Relaxed surfaces of TaTe2 (C2/m)

Miller indices refer to the conventional cell with roughly a = 14.8 Å, b = 3.7 Å, c = 9.4 Å, beta = 110.9°. A slab's termination, or an adsorbate's site, needn't be the most stable one. Unless it was free, the lattice is the bulk crystal's, which may come from another functional.

A (11-2) slab (12 Ta and 24 Te atoms), relaxed in r2SCAN+D4:
36
Lattice="7.7141 0 0 2.5204 10.8588 0 0 0 27.2018" pbc="T T F"
Te 7.748 1.831 7.426
Te 8.557 5.406 7.456
Te 9.492 9.052 7.462
Ta 7.489 0.037 9.436
Ta 9.138 7.179 9.409
Ta 8.262 3.556 9.503
Te 5.859 4.118 10.398
Te 5.141 0.569 10.481
Te 6.898 7.734 10.607
Te 2.329 5.07 10.928
Te 3.206 8.728 10.886
Te 1.533 1.466 10.971
Ta 6.772 2.207 12.348
Ta 7.511 5.319 12.315
Ta 8.509 9.538 12.34
Te 4.201 2.697 13.223
Te 5.078 6.169 13.29
Te 6.099 9.895 13.485
Te 9.23 7.154 13.717
Te 0.017 0.022 13.912
Te 0.893 3.494 13.979
Ta 5.297 0.872 14.887
Ta 6.037 3.983 14.854
Ta 6.82 7.512 14.862
Te 3.561 4.725 16.231
Te 2.765 1.121 16.274
Te 4.409 8.321 16.316
Te 8.431 9.316 16.594
Te 7.668 5.622 16.72
Te 6.949 2.073 16.803
Ta 4.547 2.634 17.699
Ta 5.32 6.153 17.766
Ta 6.191 9.871 17.793
Te 4.252 0.785 19.746
Te 5.837 7.997 19.74
Te 5.061 4.359 19.776

A (11-2) slab (18 Ta and 36 Te atoms), relaxed in r2SCAN+D4:
54
Lattice="7.7141 0 0 2.5204 10.8588 0 0 0 33.0158" pbc="T T F"
Te 7.804 1.843 7.392
Te 8.695 5.429 7.459
Te 9.651 9.094 7.453
Ta 8.335 3.517 9.439
Ta 9.215 7.248 9.399
Ta 7.523 0.087 9.471
Te 5.074 0.645 10.292
Te 5.955 4.127 10.372
Te 6.956 7.797 10.575
Te 2.334 5.112 10.932
Te 3.287 8.745 10.914
Te 1.627 1.488 10.954
Ta 8.662 9.763 12.134
Ta 6.791 1.978 12.197
Ta 7.509 5.396 12.324
Te 4.247 2.671 13.199
Te 5.078 6.188 13.303
Te 6.284 9.783 13.499
Te 8.957 7.322 13.726
Te 0.831 3.496 13.902
Te 2.654 10.857 13.924
Ta 5.372 0.835 14.806
Ta 6.017 3.982 14.849
Ta 6.554 7.44 15.279
Te 3.565 4.781 16.184
Te 4.14 8.27 16.265
Te 3.002 0.945 16.41
Te 8.06 9.373 16.606
Te 6.922 2.048 16.751
Te 7.497 5.537 16.832
Ta 4.509 2.878 17.737
Ta 5.045 6.336 18.167
Ta 5.69 9.482 18.209
Te 2.517 6.822 19.113
Te 3.214 10.32 19.092
Te 2.105 2.996 19.29
Te 4.778 0.534 19.516
Te 5.984 4.13 19.713
Te 6.815 7.647 19.816
Ta 3.553 4.922 20.691
Ta 4.271 8.339 20.819
Ta 2.4 0.555 20.881
Te 7.775 1.573 22.101
Te 8.729 5.206 22.084
Te 9.435 8.83 22.061
Te 4.106 2.521 22.441
Te 5.108 6.191 22.644
Te 5.988 9.673 22.724
Ta 3.539 10.23 23.544
Ta 1.847 3.07 23.617
Ta 2.727 6.801 23.576
Te 1.411 1.224 25.563
Te 2.367 4.889 25.557
Te 3.258 8.475 25.624

A (001) slab (6 Ta and 12 Te atoms), relaxed in r2SCAN+D4:
18
Lattice="3.6703 0 0 -1.8352 7.4926 0 0 0 30.5037" pbc="T T F"
Te 1.835 4.576 7.056
Te 0 0.805 8.101
Ta 0 6.239 8.215
Te 0 5.382 10.681
Te 1.835 2.173 10.926
Ta 0 0.067 10.955
Ta 1.835 1.046 13.385
Te 1.835 6.488 13.566
Te 0 3.056 14.204
Te 1.835 0.887 16.3
Te 1.835 4.948 16.937
Ta 0 2.898 17.119
Ta 1.835 3.876 19.548
Te 0 1.77 19.577
Te 0 6.054 19.822
Ta 0 5.196 22.288
Te 1.835 3.139 22.402
Te 1.835 6.86 23.448

A (40-3) slab (12 Ta and 24 Te atoms), relaxed in r2SCAN+D4:
36
Lattice="3.6703 0 0 1.8352 23.4551 0 0 0 28.4102" pbc="T T F"
Te 3.67 12.675 7.596
Te 1.835 15.724 8.402
Ta 1.835 11.414 9.228
Te 3.67 9.446 9.716
Te 3.67 18.742 9.861
Ta 3.67 14.332 10.02
Te 1.835 22.034 10.275
Ta 1.835 16.812 10.882
Te 1.835 1.514 11.248
Te 1.835 12.701 11.496
Ta 3.67 20.82 11.93
Te 3.67 15.601 12.538
Te 3.67 4.575 12.63
Ta 1.835 23.443 12.792
Te 1.835 18.901 12.905
Te 1.835 7.826 13.125
Ta 1.835 2.677 13.659
Te 3.67 10.759 14.065
Te 3.67 21.968 14.345
Ta 3.67 6.594 14.751
Te 3.67 1.445 15.286
Te 1.835 13.825 15.506
Ta 1.835 9.284 15.618
Te 1.835 4.696 15.78
Te 3.67 17.125 15.872
Ta 3.67 11.906 16.48
Te 1.835 20.025 16.914
Te 3.67 7.757 17.162
Ta 1.835 15.915 17.528
Te 1.835 10.692 18.135
Ta 3.67 18.394 18.39
Te 3.67 13.984 18.549
Te 3.67 23.28 18.694
Ta 1.835 21.312 19.183
Te 1.835 17.003 20.008
Te 3.67 20.051 20.814

A (201) slab (9 Ta and 18 Te atoms), relaxed in r2SCAN+D4:
27
Lattice="3.6703 0 0 -1.8352 14.1537 0 0 0 33.3677" pbc="T T F"
Te 0 0.401 7.208
Ta 1.835 0.802 9.188
Te 0 2.435 10.442
Te 0 12.694 10.514
Te 1.835 5.835 11.996
Ta 0 0.041 12.148
Te 1.835 1.669 13.464
Te 1.835 11.698 13.48
Ta 0 6.439 13.945
Ta 0 13.402 14.654
Te 1.835 8.197 15.026
Te 0 4.19 15.307
Te 0 0.273 16.564
Ta 1.835 5.845 16.684
Te 0 11.417 16.804
Te 0 7.5 18.06
Te 1.835 3.493 18.341
Ta 1.835 12.442 18.713
Ta 0 5.251 19.423
Te 1.835 10.022 19.903
Te 0 14.146 19.888
Ta 0 11.65 21.22
Te 1.835 5.856 21.372
Te 0 9.255 22.926
Te 1.835 13.15 22.853
Ta 1.835 10.888 24.18
Te 0 11.289 26.16

A (201) slab (15 Ta and 30 Te atoms), relaxed in r2SCAN+D4:
45
Lattice="3.6703 0 0 -1.8352 14.1537 0 0 0 42.7426" pbc="T T F"
Te 0 0.466 7.209
Ta 1.835 0.849 9.191
Te 0 2.471 10.461
Te 0 12.728 10.496
Te 1.835 6.055 11.936
Ta 0 0.052 12.147
Te 1.835 1.687 13.465
Te 1.835 11.695 13.455
Ta 0 6.578 13.897
Ta 0 13.405 14.628
Te 1.835 8.223 15.126
Te 0 4.339 15.248
Te 0 0.281 16.528
Ta 1.835 5.844 16.847
Te 0 11.423 16.79
Te 1.835 3.362 18.195
Te 0 7.492 18.151
Ta 1.835 12.478 18.683
Ta 0 5.071 19.348
Te 1.835 10.113 19.919
Te 0 14.139 19.869
Te 1.835 6.122 21.242
Ta 0 11.69 21.371
Te 0 3.105 21.5
Te 1.835 13.268 22.824
Te 0 9.242 22.873
Ta 1.835 4.156 23.395
Ta 1.835 10.903 24.06
Te 0 5.866 24.547
Te 1.835 1.736 24.592
Ta 0 3.383 25.895
Te 0 11.958 25.953
Te 1.835 8.946 26.214
Te 1.835 4.888 27.495
Te 0 1.004 27.617
Ta 0 9.976 28.114
Ta 1.835 2.649 28.846
Te 0 7.541 29.277
Te 1.835 11.686 29.288
Ta 1.835 9.175 30.595
Te 0 3.172 30.806
Te 0 10.653 32.247
Te 1.835 6.757 32.281
Ta 0 8.378 33.552
Te 1.835 8.762 35.534

A (10-2) slab (15 Ta and 30 Te atoms), relaxed in r2SCAN+D4:
45
Lattice="3.6703 0 0 0 27.8654 0 0 0 30.1707" pbc="T T F"
Te 0 13.398 7.486
Te 0 9.544 7.744
Ta 1.835 11.497 8.285
Te 1.835 15.659 9.688
Te 1.835 6.403 10.031
Te 1.835 2.56 10.289
Ta 0 13.654 10.414
Ta 0 4.513 10.841
Te 1.835 11.513 10.893
Te 0 8.629 12.221
Te 0 27.153 12.198
Ta 1.835 15.382 12.384
Te 0 17.564 12.436
Te 0 23.342 12.591
Ta 1.835 6.662 12.968
Ta 1.835 25.308 13.129
Te 0 13.515 13.231
Te 0 4.523 13.457
Te 1.835 1.494 14.41
Te 1.835 20.203 14.362
Ta 0 8.419 14.912
Te 1.835 10.574 14.995
Ta 0 27.314 15.085
Te 1.835 16.188 15.175
Ta 0 18.343 15.259
Te 1.835 6.559 15.808
Te 1.835 25.268 15.76
Te 0 22.239 16.714
Te 0 13.247 16.939
Ta 1.835 1.454 17.042
Ta 1.835 20.1 17.203
Te 0 3.42 17.58
Te 0 9.198 17.734
Ta 1.835 11.38 17.787
Te 0 18.133 17.95
Te 0 27.474 17.973
Te 1.835 15.249 19.278
Ta 0 22.25 19.33
Ta 0 13.108 19.757
Te 1.835 24.203 19.881
Te 1.835 20.359 20.14
Te 1.835 11.104 20.483
Ta 1.835 15.265 21.885
Te 0 17.218 22.427
Te 0 13.364 22.684

A (10-2) slab (24 Ta and 48 Te atoms), relaxed in r2SCAN+D4:
72
Lattice="3.6703 0 0 0 27.8654 0 0 0 37.3134" pbc="T T F"
Te 0 13.55 7.524
Te 0 9.692 7.733
Ta 1.835 11.639 8.296
Te 1.835 15.786 9.748
Te 1.835 6.452 9.868
Te 1.835 2.594 10.053
Ta 0 13.776 10.458
Ta 0 4.538 10.631
Te 1.835 11.626 10.904
Te 0 8.647 12.112
Te 0 27.232 12.238
Ta 1.835 15.47 12.44
Te 0 23.38 12.378
Te 0 17.652 12.531
Ta 1.835 6.656 12.806
Ta 1.835 25.314 12.988
Te 0 4.503 13.241
Te 0 13.592 13.272
Te 1.835 1.544 14.491
Te 1.835 20.274 14.568
Ta 0 8.353 14.799
Te 1.835 10.521 14.933
Te 1.835 16.234 15.241
Ta 0 27.417 15.18
Ta 0 18.384 15.361
Te 1.835 6.468 15.624
Te 1.835 25.26 15.6
Te 0 22.282 16.908
Te 0 13.177 16.983
Ta 1.835 1.252 17.179
Te 0 3.419 17.321
Ta 1.835 20.198 17.459
Te 0 9.127 17.612
Ta 1.835 11.289 17.746
Te 0 18.127 18.017
Te 0 27.229 17.995
Te 1.835 6.086 19.318
Te 1.835 15.188 19.297
Ta 0 22.026 19.567
Te 1.835 24.188 19.702
Ta 0 13.117 19.855
Te 1.835 2.03 19.992
Ta 0 4.198 20.134
Te 1.835 20.138 20.331
Te 1.835 11.032 20.405
Te 0 8.055 21.713
Te 0 26.847 21.689
Ta 1.835 14.93 21.953
Ta 1.835 5.898 22.134
Te 0 17.081 22.072
Te 0 22.794 22.381
Ta 1.835 24.962 22.514
Te 0 13.041 22.745
Te 0 3.906 22.822
Te 1.835 19.723 24.041
Te 1.835 0.947 24.073
Ta 0 8.001 24.325
Ta 0 26.659 24.508
Te 1.835 15.663 24.783
Te 1.835 9.935 24.935
Ta 0 17.845 24.873
Te 1.835 6.083 25.075
Te 1.835 24.668 25.201
Te 0 21.689 26.41
Ta 1.835 0.911 26.682
Ta 1.835 19.539 26.856
Te 0 2.856 27.26
Te 0 26.863 27.446
Te 0 17.529 27.565
Ta 0 21.676 29.017
Te 1.835 23.623 29.58
Te 1.835 19.765 29.79

A (10-1) slab (9 Ta and 18 Te atoms), relaxed in r2SCAN+D4:
27
Lattice="3.6703 0 0 0 14.4632 0 0 0 29.5481" pbc="T T F"
Te 0 13.462 7.559
Ta 1.835 11.897 8.902
Te 1.835 1.824 8.953
Te 0 9.872 8.971
Ta 0 0.142 10.264
Te 0 4.49 10.971
Te 1.835 12.71 11.382
Ta 1.835 2.398 11.6
Te 1.835 7.633 12.025
Te 0 0.883 12.984
Ta 0 6.119 13.402
Te 0 10.31 13.554
Te 1.835 4.044 13.993
Ta 1.835 8.539 14.774
Te 1.835 13.034 15.555
Te 0 6.768 15.994
Ta 0 10.959 16.146
Te 0 1.731 16.564
Te 1.835 9.445 17.523
Ta 1.835 0.217 17.948
Te 1.835 4.368 18.166
Te 0 12.588 18.577
Ta 0 2.473 19.284
Te 1.835 0.791 20.595
Ta 1.835 5.181 20.646
Te 0 7.206 20.577
Te 0 3.616 21.989

A (100) slab (6 Ta and 12 Te atoms), relaxed in r2SCAN+D4:
18
Lattice="3.6703 0 0 0 9.5395 0 0 0 30.0449" pbc="T T F"
Te 0 2.771 7.628
Ta 1.835 2.085 9.53
Te 1.835 8.998 9.519
Te 0 2.848 11.437
Te 0 6.642 11.603
Ta 0 9.472 11.687
Ta 1.835 7.548 13.469
Te 1.835 0.692 13.639
Te 1.835 4.789 14.406
Te 0 7.538 15.639
Te 0 2.096 16.406
Ta 0 4.779 16.576
Ta 1.835 2.855 18.358
Te 1.835 5.685 18.442
Te 1.835 9.479 18.608
Ta 0 0.703 20.515
Te 0 3.329 20.525
Te 1.835 0.016 22.416

A (30-1) slab (15 Ta and 30 Te atoms), relaxed in r2SCAN+D4:
45
Lattice="3.6703 0 0 0 26.9157 0 0 0 29.7104" pbc="T T F"
Te 1.835 0.51 7.907
Te 0 4.324 7.928
Te 0 24.335 8.508
Ta 1.835 2.777 9.231
Te 1.835 21.339 9.893
Ta 0 26.741 10.016
Te 0 18.005 10.278
Ta 1.835 24.187 10.578
Te 1.835 14.997 11.01
Te 0 2.479 11.262
Ta 0 20.231 11.764
Te 1.835 26.417 12.088
Te 0 11.977 12.39
Ta 1.835 17.526 12.401
Te 0 23.068 12.417
Te 1.835 8.67 12.741
Ta 0 14.818 13.056
Te 0 5.678 13.419
Te 1.835 20.038 13.79
Ta 1.835 10.87 14.254
Te 0 17.058 14.493
Te 1.835 2.621 14.803
Ta 0 8.167 14.855
Te 1.835 13.713 14.907
Te 0 26.191 15.217
Ta 1.835 5.464 15.456
Te 1.835 23.212 15.92
Te 0 10.656 16.291
Ta 0 1.516 16.654
Te 1.835 7.664 16.969
Te 0 4.357 17.32
Te 0 20.182 17.293
Ta 1.835 25.724 17.31
Te 1.835 16.833 17.622
Ta 0 23.019 17.947
Te 0 13.855 18.448
Te 1.835 1.337 18.7
Ta 1.835 19.062 19.132
Te 0 25.245 19.432
Ta 0 16.509 19.694
Te 1.835 21.91 19.818
Ta 1.835 13.557 20.479
Te 0 18.915 21.203
Te 0 12.01 21.782
Te 1.835 15.824 21.803

A (20-3) slab (12 Ta and 24 Te atoms), relaxed in r2SCAN+D4 with the first 18 atoms held:
36
Lattice="3.6703 0 0 1.8352 20.8972 0 0 0 30.1504" pbc="T T F"
Te 3.67 18.311 12.073
Ta 1.835 16.154 12.194
Te 3.67 9.324 12.703
Te 3.67 14.367 13.176
Ta 1.835 7.324 13.488
Te 3.67 0.281 13.8
Te 3.67 5.324 14.273
Ta 3.67 19.39 14.782
Te 1.835 17.233 14.902
Te 1.835 11.525 15.248
Ta 3.67 9.368 15.368
Te 1.835 2.537 15.878
Te 1.835 7.58 16.351
Ta 3.67 0.537 16.663
Te 3.67 14.391 16.974
Te 3.67 19.434 17.447
Ta 1.835 12.604 17.957
Te 3.67 10.447 18.077
Te 3.67 13.727 7.485
Te 3.67 9.913 8.098
Ta 1.835 11.907 8.461
Te 1.835 16.182 9.482
Ta 3.67 14.244 10.371
Te 1.835 6.911 10.618
Te 1.835 12.153 11.057
Te 1.835 3.117 11.3
Ta 3.67 5.124 11.658
Ta 1.835 2.736 18.493
Te 3.67 4.744 18.851
Te 1.835 16.605 19.094
Te 3.67 0.95 19.533
Ta 3.67 14.514 19.78
Te 1.835 12.576 20.668
Ta 1.835 16.851 21.69
Te 3.67 18.845 22.052
Te 3.67 15.031 22.665

A (20-3) slab (18 Ta and 36 Te atoms), relaxed in r2SCAN+D4 with the first 18 atoms held:
54
Lattice="3.6703 0 0 1.8352 20.8972 0 0 0 36.5" pbc="T T F"
Te 1.835 11.525 15.248
Ta 3.67 9.368 15.368
Te 1.835 2.537 15.878
Te 1.835 7.58 16.351
Ta 3.67 0.537 16.663
Te 3.67 14.391 16.974
Te 3.67 19.434 17.447
Ta 1.835 12.604 17.957
Te 3.67 10.447 18.077
Te 3.67 4.738 18.423
Ta 1.835 2.581 18.543
Te 1.835 16.647 19.053
Te 3.67 0.793 19.526
Ta 3.67 14.648 19.837
Te 1.835 7.604 20.149
Te 1.835 12.648 20.622
Ta 3.67 5.817 21.132
Te 1.835 3.66 21.252
Te 3.67 13.718 7.533
Te 3.67 9.906 8.157
Ta 1.835 11.902 8.508
Te 1.835 16.182 9.498
Ta 3.67 14.262 10.425
Te 1.835 6.948 10.645
Te 1.835 12.173 11.102
Te 1.835 3.133 11.222
Ta 3.67 5.124 11.608
Te 3.67 18.34 12.053
Ta 1.835 16.161 12.208
Te 3.67 9.362 12.662
Te 3.67 14.387 13.243
Ta 1.835 7.449 13.541
Te 3.67 0.28 13.78
Te 3.67 5.355 14.21
Ta 3.67 19.388 14.78
Te 1.835 17.238 14.903
Te 3.67 18.844 21.597
Ta 1.835 16.694 21.72
Te 3.67 9.83 22.29
Te 3.67 14.904 22.72
Ta 1.835 7.736 22.959
Te 3.67 0.797 23.257
Te 3.67 5.823 23.838
Ta 3.67 19.921 24.292
Te 1.835 17.742 24.447
Ta 3.67 10.061 24.892
Te 1.835 12.052 25.278
Te 1.835 3.011 25.398
Te 1.835 8.237 25.855
Ta 3.67 0.923 26.075
Te 3.67 19.9 27.002
Ta 1.835 3.283 27.992
Te 3.67 5.278 28.343
Te 3.67 1.467 28.967
